Relaxed crystal structures

BeGa2N2 (P3m1), relaxed in r2SCAN:
{"group": "P3m1", "cell": {"a": 3.047, "c": 6.807}, "sites": [["Be", "1c", "2/3", "1/3", 0], ["N", "1c", "2/3", "1/3", 0.2365], ["Ga", "1a", 0, 0, 0.3422], ["Ga", "1a", 0, 0, 0.7099], ["N", "1b", "1/3", "2/3", 0.8781]]}

BeGa2N2 (Cm), relaxed in r2SCAN:
{"group": "Cm", "cell": {"a": 5.59, "b": 2.946, "c": 6.843, "beta": 92.96}, "sites": [["Be", "2a", 0.3333, 0, 0], ["N", "2a", 0.371, 0, 0.2329], ["Ga", "2a", 0.0533, 0, 0.3383], ["Ga", "2a", 0.0785, 0, 0.7024], ["N", "2a", 0.7846, 0, 0.8615]]}

MgGa2N2 (P63/mmc), relaxed in r2SCAN:
{"group": "P6_3/mmc", "cell": {"a": 3.079, "c": 14.116}, "sites": [["Mg", "2a", 0, 0, 0], ["Ga", "4f", "1/3", "2/3", 0.6632], ["N", "4f", "1/3", "2/3", 0.0965]]}

MgGa2N2 (P63/mmc), relaxed in r2SCAN:
{"group": "P6_3/mmc", "cell": {"a": 3.08, "c": 28.242}, "sites": [["Ga", "4e", 0, 0, 0.0435], ["N", "4f", "1/3", "2/3", 0.0768], ["Mg", "4f", "1/3", "2/3", 0.6251], ["N", "4e", 0, 0, 0.1733], ["Ga", "4f", "1/3", "2/3", 0.2066]]}
